Relaxed structures from a DFT study of antisite disorder in OsSi (Pm-3m); long-range order parameter 0.75, where 1 is ordered and 0 random

They can include metastable forms, forms that only their symmetry keeps from distorting, and reference structures, such as a clean host or a free molecule. Many lattices were held, and may come from another functional. Learned potentials proposed many of the starting structures, and made any amorphous part.

A periodic cell (106 Os and 106 Si atoms), relaxed in PBEsol with the lattice free:
212
Lattice="0.014 -11.9796 5.8153 2.9773 -6.0571 -11.7617 14.9598 3.0079 2.9691" pbc="T T T"
Si 5.491 -8.445 -9.17
Os 12.143 -6.06 -8.971
Os 3.091 -11.633 -8.856
Os 3.043 -5.982 -8.891
Os 6.078 -5.955 -8.768
Os 9.063 -5.947 -8.796
Os 14.961 -3.301 -8.682
Os 2.989 -8.839 -8.579
Si 7.528 -10.357 -7.403
Si 13.466 -7.605 -7.407
Si 10.484 -7.516 -7.429
Si 10.474 -10.549 -7.31
Si 7.504 -7.507 -7.344
Si 13.421 -4.55 -7.307
Si 10.532 -4.549 -7.341
Si 4.396 -7.388 -7.23
Si 4.324 -4.682 -7.164
Si 7.598 -4.583 -7.185
Si 16.531 -4.456 -7.219
Si 4.348 -10.267 -7.107
Os 6.022 -15.077 -6.166
Os 8.961 -11.976 -5.985
Os 6.013 -11.915 -5.981
Os 11.955 -9.006 -5.978
Os 12.012 -6.089 -5.978
Os 14.963 -6.098 -5.951
Os 3.12 -14.865 -5.93
Os 3.034 -11.9 -5.89
Os 8.991 -9.023 -5.903
Os 14.942 -9.011 -5.919
Os 6.009 -8.943 -5.873
Os 9.008 -6.082 -5.87
Os 2.673 -6.002 -5.919
Os 5.929 -6.03 -5.861
Os 2.883 -3.075 -5.928
Os 5.915 -3.112 -5.941
Os 12.078 -3.078 -5.897
Os 11.898 -11.936 -5.829
Os 2.961 -8.923 -5.73
Os 15.009 -3.231 -5.744
Os 9.098 -3.143 -5.74
Si 16.953 -10.438 -4.673
Si 16.496 -1.413 -4.703
Si 4.447 -16.634 -4.609
Si 4.65 -13.48 -4.557
Si 10.419 -13.414 -4.482
Si 7.529 -10.559 -4.473
Si 13.335 -10.479 -4.533
Si 10.514 -7.595 -4.489
Si 16.513 -7.456 -4.514
Si 4.267 -4.656 -4.48
Si 10.625 -4.626 -4.518
Si 7.425 -16.486 -4.443
Si 10.46 -16.431 -4.375
Si 13.376 -13.377 -4.423
Si 10.405 -10.554 -4.368
Si 4.562 -10.535 -4.375
Si 13.499 -7.694 -4.427
Si 4.446 -7.587 -4.355
Si 13.536 -4.676 -4.44
Si 1.343 -4.447 -4.384
Si 13.309 -1.559 -4.422
Si 7.488 -7.426 -4.342
Si 16.349 -4.634 -4.293
Si 16.19 -13.37 -4.206
Si 10.249 -1.496 -4.21
Os 7.491 -4.453 -4.089
Os 7.073 -13.937 -4.025
Os 7.502 -1.815 -3.856
Os 15.141 -11.369 -3.234
Os 17.82 -14.722 -3.086
Si 14.954 -2.747 -3.098
Os 3.379 -15.045 -3.015
Os 12.095 -15.036 -2.976
Os 3.122 -12.096 -3.02
Os 8.956 -12.04 -3.021
Os 11.884 -9.075 -3.009
Os 5.97 -8.992 -2.951
Os 12.163 -6.168 -3.035
Os 2.824 -6.069 -3.047
Os 5.693 -6.092 -2.982
Os 9.267 -6.14 -3.015
Os 5.464 -3.243 -3.029
Os 2.605 -2.961 -2.999
Os 11.981 -12.038 -2.924
Os 3.034 -9.061 -2.85
Os 8.957 -9.042 -2.938
Si 15.412 -8.989 -2.884
Os 15.04 -6.323 -2.923
Os 9.473 -3.315 -2.869
Os 12.281 -3.236 -2.926
Os 9.234 -14.937 -2.828
Os 6.046 -11.827 -2.845
Si 5.782 -15.35 -2.732
Si 13.466 -10.369 -1.695
Si 7.357 -7.5 -1.675
Si 7.295 -4.446 -1.714
Si 7.404 -13.701 -1.588
Si 13.651 -13.509 -1.582
Si 10.647 -7.557 -1.557
Si 1.479 -4.621 -1.616
Si 4.541 -13.454 -1.468
Si 4.56 -10.491 -1.458
Si 7.581 -10.507 -1.485
Si 13.55 -7.655 -1.489
Si 1.487 -7.547 -1.469
Si 10.725 -4.845 -1.506
Si 13.648 -4.663 -1.528
Si 1.346 -1.484 -1.486
Si 4.754 -1.487 -1.513
Si 10.604 -13.456 -1.404
Si 16.637 -10.664 -1.356
Si 1.548 -10.484 -1.359
Si 4.501 -7.549 -1.354
Si 16.387 -4.591 -1.396
Si 7.896 -1.714 -1.441
Si 13.062 -1.526 -1.44
Os 16.077 -13.105 -1.324
Si 16.65 -7.533 -1.31
Si 4.49 -4.599 -1.297
Os 10.216 -10.666 -1.096
Os 10.492 -1.331 -1.141
Si 8.687 -6.019 -0.324
Os 3.048 -12.033 -0.164
Os 12.395 -11.96 -0.159
Os 3.225 -2.866 -0.185
Os 8.699 -12.384 -0.065
Os 12.09 -9.021 -0.07
Os 9.03 -8.493 -0.056
Os 12.191 -6.182 -0.059
Os 6.074 -6.056 -0.079
Os 2.945 -5.976 -0.141
Os 9.116 -3.611 -0.137
Os 6.162 -2.992 -0.124
Os 2.882 -0.007 -0.11
Os 8.581 0.235 -0.135
Os 6.157 -9.076 -0.003
Os 15.091 -9.134 -0.043
Os 3.072 -8.997 0.039
Os 15.072 -6.158 0.021
Os 12.007 -3.396 -0.042
Os 14.927 -3.174 -0.004
Os 14.518 -0.215 0.032
Si 14.787 -11.751 0.119
Os 5.84 0.028 0.094
Os 5.959 -12.148 0.217
Si 12.002 -0.049 0.299
Os 0.921 -1.877 0.853
Si 7.865 -10.388 1.147
Si 4.492 -10.599 1.202
Si 1.479 -4.329 1.231
Si 10.319 -1.756 1.238
Si 10.519 -10.412 1.322
Si 13.339 -1.974 1.322
Si 4.355 -13.644 1.396
Si 10.594 -7.363 1.442
Si 7.456 -4.373 1.434
Si 4.546 -1.509 1.429
Si 7.503 -1.415 1.394
Si 10.33 1.67 1.356
Si 1.418 -13.324 1.546
Si 16.527 -10.467 1.512
Si 13.413 -10.366 1.546
Si 1.496 -7.702 1.468
Si 13.564 -7.56 1.485
Si 10.5 -4.673 1.529
Si 13.541 -4.662 1.486
Si 7.616 -7.307 1.577
Si 13.394 1.655 1.562
Os 1.726 -10.908 1.882
Os 3.957 -4.242 1.935
Os 4.004 -6.991 1.976
Si 5.695 -8.661 2.354
Os 11.902 -11.975 2.638
Si 14.523 -0.345 2.64
Os 14.895 -12.069 2.739
Si 6.329 -11.906 2.754
Os 9.053 -11.667 2.849
Os 9.292 -8.865 2.846
Os 6.112 -5.663 2.817
Os 9.005 -2.985 2.843
Si 11.83 -0.062 2.781
Os 3.515 -9.344 2.924
Os 15.026 -9.028 2.894
Os 12.056 -8.935 2.885
Os 12.058 -6.003 2.901
Os 11.919 -3.061 2.918
Os 6.09 -2.814 2.865
Os 15.022 -6.002 2.964
Os 9.058 -5.945 3.046
Os 14.946 -2.967 2.958
Si 3.208 -12.048 3.196
Si 2.615 -5.62 3.292
Os 1.66 -7.662 3.809
Os 7.12 -7.801 3.976
Si 7.497 -10.173 4.208
Si 13.289 -10.57 4.323
Si 1.465 -10.401 4.277
Si 13.394 -7.535 4.337
Si 4.577 -7.395 4.432
Si 10.474 -4.468 4.398
Si 13.359 -1.548 4.409
Si 10.409 -7.396 4.474
Si 13.541 -4.504 4.485
Si 4.719 -10.423 4.579
Os 10.753 -10.661 4.694
Os 14.63 -9.179 5.781
Os 8.907 -8.833 5.823
Os 11.874 -5.867 5.779
Os 14.694 -6.306 5.868
Os 11.849 -8.689 6.01
Os 5.966 -8.929 6.085

A periodic cell (106 Os and 106 Si atoms), relaxed in PBEsol with the lattice free:
212
Lattice="-3.0745 6.1632 -11.8513 3.0316 -12.0603 -5.7817 -14.8198 -2.906 -0.0498" pbc="T T T"
Si -1.826 -6.984 -16.289
Si -4.549 -4.211 -16.171
Si -13.348 -7.299 -16.098
Si -10.421 -7.323 -16.061
Si -4.633 -7.239 -16.065
Si -1.532 -4.236 -16.149
Si -7.439 -7.367 -16.042
Os -8.978 -5.689 -14.825
Os -11.903 -2.856 -14.831
Os -8.847 -2.702 -14.805
Os -11.885 -8.897 -14.689
Os -0.095 -6.007 -14.686
Os -14.813 -5.814 -14.705
Os -11.912 -5.815 -14.663
Os -3.125 -5.75 -14.652
Os -14.954 -2.671 -14.703
Os -8.913 -8.78 -14.574
Os -2.835 -2.834 -14.58
Os -3.114 0.079 -14.631
Os -6.064 -5.496 -14.543
Si -6.342 -3.124 -14.528
Si -7.56 -1.136 -13.545
Os -8.132 1.282 -13.463
Si -4.476 1.87 -13.494
Si -13.464 -1.241 -13.412
Si -13.343 -10.325 -13.324
Si -10.458 -4.184 -13.286
Si -13.42 -4.129 -13.317
Si -4.465 -7.331 -13.181
Os -4.911 -1.759 -13.177
Si -16.51 -1.262 -13.195
Si -1.543 -1.298 -13.232
Si -10.643 1.68 -13.195
Si -1.698 -7.421 -13.147
Si -1.336 -4.427 -13.072
Si -4.499 -4.265 -13.004
Os -6.756 -7.966 -12.916
Si -11.202 -7.339 -12.945
Si -7.735 -4.789 -12.875
Os -13.56 -7.336 -12.83
Si -8.866 -7.018 -12.794
Os -10.117 -0.805 -12.818
Si -5.899 0.224 -12.257
Os -9.012 3.53 -11.955
Os -11.949 -2.532 -11.893
Os -12.355 0.303 -11.911
Os -14.954 3.272 -11.858
Os -6.09 3.556 -11.871
Os -0.067 -6.359 -11.762
Os -2.977 -5.952 -11.753
Os -14.883 -5.427 -11.816
Os -12.025 -5.367 -11.766
Os -8.88 -2.998 -11.815
Os -14.886 -2.619 -11.766
Os -3.141 3.373 -11.803
Os -11.897 -9.271 -11.71
Os -8.927 -9.317 -11.695
Os -2.861 -2.961 -11.712
Os -2.989 -0.034 -11.717
Os -12.049 3.219 -11.664
Os -3.09 -9.095 -11.648
Os -5.89 -5.717 -11.57
Os -15.12 0.27 -11.598
Os -0.006 -9.225 -11.481
Si -5.576 -9.214 -11.383
Si -6.499 -2.336 -11.377
Os -7.982 -0.325 -11.307
Si -4.665 1.751 -11.091
Os -10.16 1.197 -10.853
Os -10.099 -7.113 -10.82
Si -7.53 1.944 -10.83
Si -7.561 -7.297 -10.527
Si -10.099 -4.638 -10.531
Si -16.433 1.912 -10.474
Si -13.162 -7.37 -10.391
Si -10.335 -1.353 -10.354
Si -1.465 -7.521 -10.254
Si -7.41 -4.38 -10.26
Si -1.347 -4.437 -10.314
Si -4.38 -4.345 -10.255
Si -13.388 -4.155 -10.288
Si -13.448 -1.252 -10.326
Si -1.615 1.54 -10.311
Si -13.459 1.721 -10.265
Si -13.354 -10.486 -10.209
Si -7.387 -10.474 -10.212
Si -10.444 -10.385 -10.186
Si -4.398 -7.238 -10.206
Si -4.225 -1.514 -10.211
Si -1.492 -1.359 -10.196
Si -4.246 -10.632 -10.038
Si -6.704 -0.635 -9.378
Si -3.617 3.532 -9.361
Os -8.99 2.921 -9.246
Si -8.851 -12.298 -9.134
Si -5.144 0.965 -9.061
Os -8.877 -8.666 -8.896
Os -5.899 -8.692 -8.906
Os -14.784 -5.857 -8.893
Os -11.877 -5.81 -8.895
Os -8.98 -2.916 -8.867
Os -5.906 -2.862 -8.888
Os -11.886 -2.778 -8.875
Os -11.894 0.206 -8.94
Os -6.096 3.305 -8.862
Os -2.925 -8.612 -8.768
Os 0.052 -5.945 -8.845
Os -8.825 -5.815 -8.787
Os -2.891 -5.779 -8.825
Os -14.793 -2.866 -8.785
Os -2.903 -2.895 -8.754
Os -11.64 -11.9 -8.7
Os -11.849 -8.895 -8.745
Os -5.857 -5.817 -8.686
Os -8.984 0.049 -8.69
Os -14.828 0.142 -8.73
Os -2.857 0.079 -8.688
Os 0.14 -8.942 -8.636
Si -2.255 2.364 -7.994
Os -7.471 -10.769 -7.854
Os -1.747 -10.739 -7.67
Os -4.392 -10.517 -7.653
Si -9.841 -10.661 -7.612
Si -7.321 1.496 -7.583
Si -13.363 -7.34 -7.454
Si -10.403 -7.268 -7.543
Si -10.398 -4.381 -7.499
Si -13.274 -1.338 -7.463
Si -13.352 1.582 -7.46
Si -7.363 -7.426 -7.371
Si -13.325 -4.37 -7.388
Si -7.349 -4.427 -7.373
Si -10.381 -1.432 -7.388
Si -10.386 1.655 -7.45
Si -13.322 -10.368 -7.329
Si -4.418 -7.346 -7.314
Si -4.378 -4.477 -7.277
Si -1.445 -4.467 -7.304
Si -1.431 -1.569 -7.271
Si -7.52 -1.526 -7.307
Si -10.319 -13.432 -7.191
Si 1.514 -10.386 -7.157
Si -1.391 -7.442 -7.229
Si -4.385 -1.516 -7.229
Si -4.424 1.456 -6.971
Si -15.731 -2.091 -6.733
Si -11.313 -9.351 -6.3
Os -2.936 -9.011 -6.078
Os -8.861 -9.022 -5.989
Os -6.049 0.016 -5.965
Os -5.932 -11.984 -5.904
Os -5.867 -8.879 -5.909
Os -8.833 -5.952 -5.917
Os -11.825 -5.93 -5.893
Os 0.021 -5.946 -5.856
Os -11.805 -3.03 -5.892
Os -8.891 -3.034 -5.949
Os -5.906 -2.973 -5.906
Os 0.008 -2.96 -5.876
Os -11.801 -0.098 -5.893
Os -11.828 -14.796 -5.774
Os -11.804 -11.804 -5.798
Os -0.037 -11.759 -5.808
Os 0.025 -8.89 -5.75
Os -2.888 -6 -5.833
Os -2.966 -3.058 -5.836
Os -14.813 -0.085 -5.832
Os -2.928 -0.122 -5.801
Os -8.887 0.259 -5.814
Os -8.814 -12.005 -5.715
Os -5.856 -5.923 -5.686
Os -2.982 -11.84 -5.587
Si -12.715 -8.051 -5.04
Si -13.602 -4.206 -4.722
Si -13.461 -1.684 -4.697
Si -7.476 -7.631 -4.563
Si -10.25 -1.593 -4.592
Si -7.44 -1.585 -4.63
Si -4.576 -10.477 -4.509
Si -10.2 -7.508 -4.529
Si -4.273 -7.541 -4.481
Si -7.485 -4.44 -4.465
Si -7.369 -10.458 -4.444
Si -1.335 -4.502 -4.393
Si -1.422 -1.522 -4.418
Si -10.278 -10.537 -4.257
Si 1.396 -7.51 -4.285
Si -10.498 -4.579 -4.332
Si -4.463 1.404 -4.281
Si -1.41 1.611 -4.253
Si -4.435 -4.357 -4.238
Os -1.811 -7.893 -3.98
Os -4.676 -1.15 -3.991
Si -12.296 -6.26 -3.364
Si -6.191 -6.206 -3.184
Os -8.671 -6.098 -2.991
Os -6.162 -2.974 -2.96
Os -2.838 -2.873 -2.956
Os -8.803 -0.475 -3.011
Os -2.843 -5.776 -2.878
Os -8.984 -3.244 -2.923
Os 0.133 -2.956 -2.907
Os -14.625 -2.869 -2.94
Os -11.805 -2.603 -2.947
Os -2.606 0.077 -2.908
Si -6.335 -0.339 -2.654
Os -10.901 -4.937 -1.947
Si -13.202 -4.41 -1.557
Si -1.325 -1.408 -1.518
Si -4.338 -1.329 -1.536
Si -10.374 -1.5 -1.378
Si -7.734 -1.736 -1.337

A periodic cell (106 Os and 106 Si atoms), relaxed in PBEsol with the lattice free:
212
Lattice="0.0668 -5.784 12.094 -8.7998 8.9993 6.1584 -11.6816 -8.8744 -3.1888" pbc="T T T"
Os -11.666 -8.784 -3.058
Si -13.176 -7.341 -1.763
Si -9.87 -7.44 -1.596
Os -11.685 -8.807 -0.315
Os -8.648 -3.095 -0.29
Si -11.53 -6.305 0.137
Os -14.636 -5.573 0.122
Os -8.985 -6.073 0.352
Si -4.6 -4.218 1.123
Si -4.408 -1.491 1.191
Os -13.316 -7.495 1.406
Si -13.058 -4.267 1.429
Si -10.218 -4.238 1.413
Si -1.392 -1.505 1.424
Si -7.323 -4.335 1.485
Si -7.395 -1.529 1.529
Si -13.127 -1.348 1.471
Si -10.277 -1.307 1.475
Si -16.075 -4.307 1.576
Si -9.944 -7.585 2.015
Si -4.238 1.781 2.014
Os -2.91 -0.074 2.605
Os -5.745 0.057 2.613
Os -5.749 -2.884 2.736
Os -2.892 -2.9 2.85
Os -17.515 0.035 2.867
Os -11.793 -5.796 2.97
Os -17.485 -2.889 3.038
Os -14.546 -2.848 3.025
Os -11.587 -2.827 3.003
Os -8.707 0.048 3.018
Os -14.607 0.12 2.981
Os -11.67 0.097 2.957
Os -5.899 -5.889 3.063
Os -14.662 -5.837 3.078
Os -8.89 -5.472 3.127
Si -8.567 -9.07 3.178
Os -11.786 -8.786 3.173
Si -8.88 -2.794 3.199
Os -8.77 2.991 3.282
Os -5.889 3.152 3.292
Si -4.397 -4.454 4.312
Si -10.389 -10.365 4.459
Si -7.272 -7.255 4.522
Si -7.224 -4.532 4.546
Si -10.493 -4.395 4.545
Si -13.208 -4.305 4.503
Si -18.987 -1.371 4.497
Si -16.068 -1.275 4.471
Si -13.183 -1.287 4.485
Si -10.339 -1.19 4.529
Os -4.218 -1.168 4.523
Si -6.79 -0.866 4.486
Os -16.212 1.919 4.514
Si -13.482 1.935 4.538
Si -10.303 -7.259 4.568
Si -13.171 -7.2 4.617
Si -16.086 -4.288 4.563
Os -1.623 -1.186 4.562
Os -4.263 1.358 4.603
Si -10.317 1.604 4.561
Si -10.39 4.43 4.554
Si -13.2 -10.287 4.725
Si -7.238 1.645 4.682
Os -13.665 4.845 4.65
Si -7.298 4.571 4.776
Si -8.31 -2.379 5.529
Os -5.865 -2.924 5.643
Os -2.985 -3.108 5.683
Os -8.731 -8.863 5.77
Os -8.879 -5.904 6.023
Os -5.849 -5.899 6.027
Os -11.782 -5.75 6.031
Os -17.53 -2.841 5.989
Os -14.605 -2.812 6.001
Os -11.715 -2.786 6.011
Os -17.562 0.017 6.021
Os -14.657 0.119 6.024
Os -8.71 0.073 5.957
Os -11.742 0.16 6.018
Os -11.786 3.08 6.026
Os -11.71 -8.652 6.058
Os -14.658 -5.734 6.082
Os -11.639 5.97 6.104
Os -8.79 3.066 6.193
Os -11.717 -11.447 6.27
Os -14.674 -8.718 6.258
Os -5.844 3.015 6.275
Os -8.713 6.045 6.307
Os -14.72 2.979 6.423
Os -5.7 -0.029 6.539
Os -2.923 0.088 6.571
Si -9.634 -3.673 6.861
Si -7.519 -7.375 7.355
Si -16.073 -1.407 7.438
Si -10.186 -10.07 7.451
Si -10.365 -7.23 7.457
Si -16.093 -4.275 7.525
Si -13.098 -4.264 7.534
Si -4.155 -1.804 7.484
Si -13.227 -1.303 7.508
Si -10.384 -1.24 7.511
Si -10.355 1.694 7.495
Si -13.151 -7.257 7.6
Si -1.845 -4.049 7.587
Si -6.855 -3.691 7.626
Si -19.236 -1.187 7.557
Si -16.157 1.42 7.558
Si -13.204 1.62 7.623
Si -10.284 4.548 7.622
Si -16.081 -7.203 7.657
Os -4.427 -4.149 7.683
Si -7.462 -1.165 7.742
Si -7.346 1.641 7.666
Si -7.319 4.551 7.713
Si -4.374 1.692 7.821
Si -13.068 -10.213 7.897
Si -5.95 -5.85 8.462
Si -9.062 -5.353 8.542
Os -8.931 -11.93 8.573
Si -6.012 -9.082 8.671
Si -11.31 -12.065 8.755
Os -9.004 0.257 8.833
Os -8.565 -9.077 8.863
Os -2.524 -5.938 8.872
Os -14.579 -5.704 9.031
Os -11.58 -5.695 9.035
Os -8.7 -2.904 9.009
Os -14.648 -2.785 8.965
Os -11.716 -2.761 9.013
Os -17.651 -2.604 8.983
Si -5.442 -0.33 9.001
Os -11.857 0.157 9.029
Os -11.763 3.092 9.03
Os -11.542 -8.558 9.088
Os -17.624 -5.594 9.071
Os -14.777 0.14 9.093
Os -14.49 -8.626 9.198
Os -8.848 3.185 9.206
Os -5.919 3.08 9.27
Os -8.787 6.129 9.265
Os -2.861 -2.813 9.551
Os -5.654 -2.762 9.661
Os -4.734 -7.354 9.785
Os -7.598 -6.738 9.907
Si -4.322 -4.861 10.12
Si -6.931 1.007 10.172
Si -1.27 -4.504 10.421
Si -10.233 -1.362 10.416
Os -12.457 -10.732 10.48
Si -7.208 -10.497 10.511
Si -10.083 -10.336 10.46
Si -9.975 -7.19 10.489
Si -7.41 -4.386 10.521
Si -13.079 -4.261 10.529
Si -16.053 -4.236 10.474
Si -10.311 -4.196 10.521
Si -13.115 -1.339 10.536
Si -10.293 1.655 10.523
Si -10.31 4.634 10.493
Si -15.907 -7.202 10.593
Si -13.014 -7.184 10.595
Si -19.034 -4.172 10.555
Si -15.95 -1.428 10.633
Si -13.226 1.65 10.597
Si -7.268 4.699 10.625
Si -4.288 -1.219 11.004
Si -6.892 -1.6 11.278
Si -6.236 -8.284 11.497
Os -8.661 -0.003 11.535
Os -5.821 -5.87 11.853
Os -2.834 -5.686 11.904
Os -8.813 -2.912 11.93
Os -17.576 -2.782 11.925
Os -14.554 -2.79 11.925
Si -8.646 3.219 11.94
Os -17.241 -5.752 11.951
Os -14.427 -5.668 12.032
Os -11.524 -5.691 12.037
Si -5.308 -3.479 11.963
Os -11.642 -2.76 12.024
Os -11.621 0.113 11.99
Os -11.74 3.023 12.006
Os -14.523 -8.561 12.135
Os -11.566 -8.57 12.084
Os -14.609 0.167 12.175
Os -8.636 -5.787 12.256
Os -8.918 5.91 12.305
Os -5.772 0.243 12.446
Os -3.094 -2.667 12.47
Os -19.255 -4.676 12.999
Os -9.656 1.539 13.341
Si -16.167 -1.471 13.392
Si -16.02 -4.284 13.524
Si -13.009 -4.249 13.518
Si -12.938 1.574 13.543
Si -15.942 -7.187 13.561
Si -7.227 -4.109 13.57
Si -12.879 -1.283 13.576
Os -9.784 -1.118 13.591
Si -10.082 -4.156 13.656
Si -7.233 1.642 13.656
Si -7.306 -1.173 13.897
Si -4.35 -1.149 13.887
Os -14.501 -2.759 14.724
Os -11.595 -2.771 15.045
Si -8.967 2.744 15.149
Os -11.507 0.185 15.156
Os -5.838 0.27 15.364
Os -8.769 0.218 15.584
Si -7.262 1.727 16.835
Si -10.284 1.678 16.896
